Relaxed point defects in MgCdSi2As4 (I-4)

Each is one defect in a periodic cell, named by the atoms that it adds and removes. Nearby atoms may have rearranged, and its site needn't be the most stable one. Unless it was free, the lattice is the bulk crystal's, which may come from another functional.

In in place of one Cd atom (As24Cd5InMg6Si12, charge +1), loosely relaxed in r2SCAN:
48
Lattice="-8.8696 2.9565 -5.4115 -2.9565 8.8696 5.4115 2.9565 8.8696 -5.4115" pbc="T T T"
Cd -5.919 8.874 -8.12
Si -2.953 11.818 -8.1
As -7.416 7.161 -6.747
As -4.416 10.574 -6.737
As -7.414 13.088 -6.73
Si -5.916 5.934 -5.42
Mg -2.955 8.864 -5.418
Si -5.894 11.826 -5.402
Si 0.001 11.794 -5.431
Mg -2.933 14.759 -5.384
Si -5.937 17.735 -5.397
As -7.182 4.406 -4.091
As -4.656 7.409 -4.082
As 1.254 7.407 -4.09
As -7.177 10.332 -4.094
As -1.262 10.332 -4.086
As -4.659 13.328 -4.072
As -7.176 16.232 -4.075
In -8.867 5.916 -2.704
Cd -2.937 5.919 -2.718
Si -5.917 8.869 -2.739
Si -0.002 8.871 -2.743
Cd -8.869 11.837 -2.711
Cd -2.973 11.817 -2.696
Si -5.924 14.778 -2.704
Si 0.002 14.774 -2.692
Cd -2.957 17.729 -2.711
As -1.449 1.694 -1.342
As -4.437 4.212 -1.329
As -7.363 7.606 -1.314
As -1.447 7.637 -1.338
As -10.354 10.115 -1.334
As -4.479 10.105 -1.32
As -7.381 13.531 -1.319
As -1.462 13.523 -1.331
As -4.459 16.03 -1.331
Mg 0.015 5.931 -0.038
Si -2.957 8.869 -0.009
Mg -5.92 11.829 0.001
Mg -0.025 11.841 0.021
Si -2.961 14.78 -0.01
Mg -0.017 17.714 -0.028
As -1.688 4.452 1.31
As -4.187 7.356 1.326
As -7.624 10.371 1.328
As -1.709 10.361 1.328
As -4.209 13.278 1.317
Si -2.96 11.823 2.688

In in place of one Cd atom (As24Cd5InMg6Si12, charge -1), loosely relaxed in r2SCAN:
48
Lattice="-8.8696 2.9565 -5.4115 -2.9565 8.8696 5.4115 2.9565 8.8696 -5.4115" pbc="T T T"
In -6.451 14.128 -8.624
Cd -5.902 8.874 -8.089
As -4.378 10.612 -6.771
As -7.395 7.137 -6.733
As -7.567 12.995 -6.445
Si -5.798 5.921 -5.457
Mg -8.824 8.851 -5.358
Mg -2.909 8.955 -5.398
Si -5.852 11.834 -5.365
Mg -8.84 3.069 -5.306
Mg -8.911 14.891 -5.322
As -6.947 4.419 -4.085
As -4.587 7.441 -4.122
As -7.099 10.311 -4.065
As -4.575 13.353 -4.077
As -7.126 16.288 -4.088
As 1.273 7.451 -4.038
As -1.208 10.353 -3.997
Cd -8.862 11.828 -2.769
Si -5.861 14.815 -2.751
Si -5.793 2.925 -2.748
Cd -2.988 5.889 -2.716
Si -5.934 8.773 -2.714
Si -0.024 8.827 -2.608
Cd -2.95 11.827 -2.645
As -7.535 7.489 -1.543
As -7.322 13.545 -1.421
As -1.449 1.726 -1.311
As -4.427 4.175 -1.298
As -1.495 7.54 -1.279
As -4.472 10.061 -1.339
As -10.399 10.201 -1.297
As -1.473 13.596 -1.29
As -4.447 16.081 -1.312
Mg -5.957 5.959 -0.136
Si -8.845 8.853 -0.099
Mg -5.888 11.841 -0.051
Si -2.979 8.849 0.014
Si -2.968 14.84 0.037
Si -2.913 2.992 0.068
As -4.286 7.389 1.323
As -7.559 10.34 1.255
As -1.732 10.378 1.322
As -4.217 13.298 1.319
As -1.739 4.565 1.413
Si -3.012 6.008 2.725
Cd -5.909 8.914 2.701
Si -2.989 11.819 2.695

In in place of one Cd atom (As24Cd5InMg6Si12, atomic moments summing to 0.4 μB), relaxed in r2SCAN:
48
Lattice="-8.8696 2.9565 -5.4115 -2.9565 8.8696 5.4115 2.9565 8.8696 -5.4115" pbc="T T T"
Cd -5.92 8.867 -8.1
As -7.419 7.146 -6.734
As -4.399 10.578 -6.744
As -7.398 13.101 -6.723
Si -5.895 5.905 -5.426
Mg -2.952 8.878 -5.401
Mg 2.954 8.863 -5.405
Si -5.886 11.839 -5.414
Mg -2.944 14.77 -5.41
Si -5.92 17.719 -5.42
As -7.104 4.363 -4.081
As -4.651 7.399 -4.086
As 1.252 7.415 -4.065
As -7.16 10.329 -4.104
As -1.248 10.339 -4.069
As -4.645 13.331 -4.068
As -7.169 16.239 -4.071
In -8.89 5.895 -2.853
Si -5.863 2.918 -2.715
Cd -2.945 5.916 -2.707
Si -5.927 8.846 -2.737
Si 0.002 8.878 -2.712
Cd -8.876 11.823 -2.737
Cd -2.959 11.828 -2.685
Si -5.915 14.78 -2.707
Cd -2.975 17.727 -2.712
As -1.459 1.689 -1.319
As -4.441 4.198 -1.326
As -7.39 7.574 -1.346
As -1.451 7.631 -1.322
As -10.367 10.126 -1.325
As -4.48 10.106 -1.34
As -7.373 13.516 -1.34
As -1.46 13.548 -1.318
As -4.464 16.032 -1.31
Si -2.949 2.951 -0.001
Mg 0.006 5.92 -0.017
Si -2.977 8.87 -0.009
Mg -5.919 11.819 0
Mg -0.012 11.846 0.015
Si -2.963 14.787 0.009
As -1.754 4.522 1.333
As -4.242 7.396 1.332
As -7.595 10.331 1.321
As -1.715 10.366 1.316
As -4.213 13.274 1.331
Si -3 5.964 2.708
Si -2.971 11.807 2.699
